Relaxed structures: La2Pt8NiPd

The Pd and Ni atoms of La2Pt8NiPd were arranged in different patterns on the sites that they share. All patterns used one cell of 24 atoms with 4 of these sites, and the atoms and the lattice relaxed.

La2Pt8NiPd (P-6m2), relaxed in r2SCAN+rVV10:
{"group": "P-6m2", "cell": {"a": 5.374, "c": 8.626}, "sites": [["La", "1c", "1/3", "2/3", 0], ["La", "1d", "1/3", "2/3", 0.5], ["Ni", "1e", "2/3", "1/3", 0], ["Pd", "1a", 0, 0, 0], ["Pt", "1b", 0, 0, 0.5], ["Pt", "1f", "2/3", "1/3", 0.5], ["Pt", "6n", 0.3363, 0.1682, 0.244]]}

La2Pt8NiPd (P63/mmc), relaxed in PBEsol:
{"group": "P6_3/mmc", "cell": {"a": 5.355, "c": 17.214}, "sites": [["La", "2a", 0, 0, 0], ["La", "2b", 0, 0, 0.25], ["Ni", "2c", "1/3", "2/3", 0.25], ["Pd", "2d", "1/3", "2/3", 0.75], ["Pt", "4f", "1/3", "2/3", 0.5005], ["Pt", "12k", 0.0031, 0.5016, 0.1278]]}

La2Pt8NiPd (P63/mmc), relaxed in r2SCAN+rVV10:
{"group": "P6_3/mmc", "cell": {"a": 5.374, "c": 17.249}, "sites": [["La", "2a", 0, 0, 0], ["La", "2b", 0, 0, 0.25], ["Ni", "2c", "1/3", "2/3", 0.25], ["Pd", "2d", "1/3", "2/3", 0.75], ["Pt", "4f", "1/3", "2/3", 0.5005], ["Pt", "12k", 0.0033, 0.5016, 0.128]]}

La2Pt8NiPd (P6/mmm), relaxed in PBEsol:
{"group": "P6/mmm", "cell": {"a": 5.353, "c": 17.191}, "sites": [["La", "1a", 0, 0, 0], ["La", "1b", 0, 0, 0.5], ["La", "2e", 0, 0, 0.2524], ["Ni", "2d", "1/3", "2/3", 0.5], ["Pd", "2c", "1/3", "2/3", 0], ["Pt", "4h", "1/3", "2/3", 0.2558], ["Pt", "6i", 0, 0.5, 0.128], ["Pt", "6i", 0, 0.5, 0.3843]]}

La2Pt8NiPd (P6/mmm), relaxed in r2SCAN+rVV10:
{"group": "P6/mmm", "cell": {"a": 5.371, "c": 17.237}, "sites": [["La", "1a", 0, 0, 0], ["La", "1b", 0, 0, 0.5], ["La", "2e", 0, 0, 0.2524], ["Ni", "2d", "1/3", "2/3", 0.5], ["Pd", "2c", "1/3", "2/3", 0], ["Pt", "4h", "1/3", "2/3", 0.2562], ["Pt", "6i", 0, 0.5, 0.1282], ["Pt", "6i", 0, 0.5, 0.3848]]}
